Trigonal Ca6As3BrCl2 from first principles

This crystal was derived from Ca2AsCl (P3m1; itself a randomly generated crystal) by replacing 33.3% of the Cl by Br in an ordered pattern.

How was it computed?
VASP relaxed the cell in PBEsol, with PBE PAW potentials (Cl, Ca_sv, As, Br), a 450 eV cutoff, Gaussian smearing of 0.02 eV. That geometry also served for the hybrid HSE06@PBE (GPAW). A copy was also relaxed with the machine-learned potential PET-OMat-S.

Computing times, on virtual CPUs of a shared server
Method | k-points | One run
PBEsol (VASP) | 4×4×4 | not given
MS2 (VASP) | 4×4×4 | not given
HSE06@PBE (GPAW) | 2×2×2 | 68 s on 4 CPUs
PET-OMat-S | n/a | under 1 s on 1 CPU
One run is the wall time to compute the 12-atom cell from scratch, at fixed geometry with those k-points, plus any analysis of its bands, orbitals and charges, which differs between methods.

The formation energy's elemental references include the Br2 molecule.

Where are the atoms?
The crystal is trigonal (P31m). Its primitive cell in fractional coordinates:
a, b, c = 7.33, 7.491, 7.491 Å; α, β, γ = 120°, 90°, 90°
Br 0.014 0 0
Cl 0.0178 0.3333 0.6667
Cl 0.0178 0.6667 0.3333
Ca 0.6264 0 0
Ca 0.6406 0.3333 0.6667
Ca 0.6406 0.6667 0.3333
Ca 0.242 0 0.6607
Ca 0.242 0.3393 0.3393
Ca 0.242 0.6607 0
As 0.4542 0.3347 0
As 0.4542 0.6653 0.6653
As 0.4542 0 0.3347

What does the calculation predict?
Band gap (eV): PBEsol gives 1.71, HSE06@PBE gives 2.39
Formation energy (eV/atom): PBEsol gives −1.619, PET-OMat-S gives −1.658
Volume per atom (Å³): PBEsol gives 29.69, PET-OMat-S gives 31.08
Mean static permittivity: PBEsol gives 9.9
Bulk modulus (GPa): PBEsol gives 36, PET-OMat-S gives 32

In PBEsol the gap is nearly direct in this ordered cell; the valence edge is mainly As p and Ca d.

What is known of its stability?
At 0 K, PBEsol finds no imaginary vibration at the zone centre.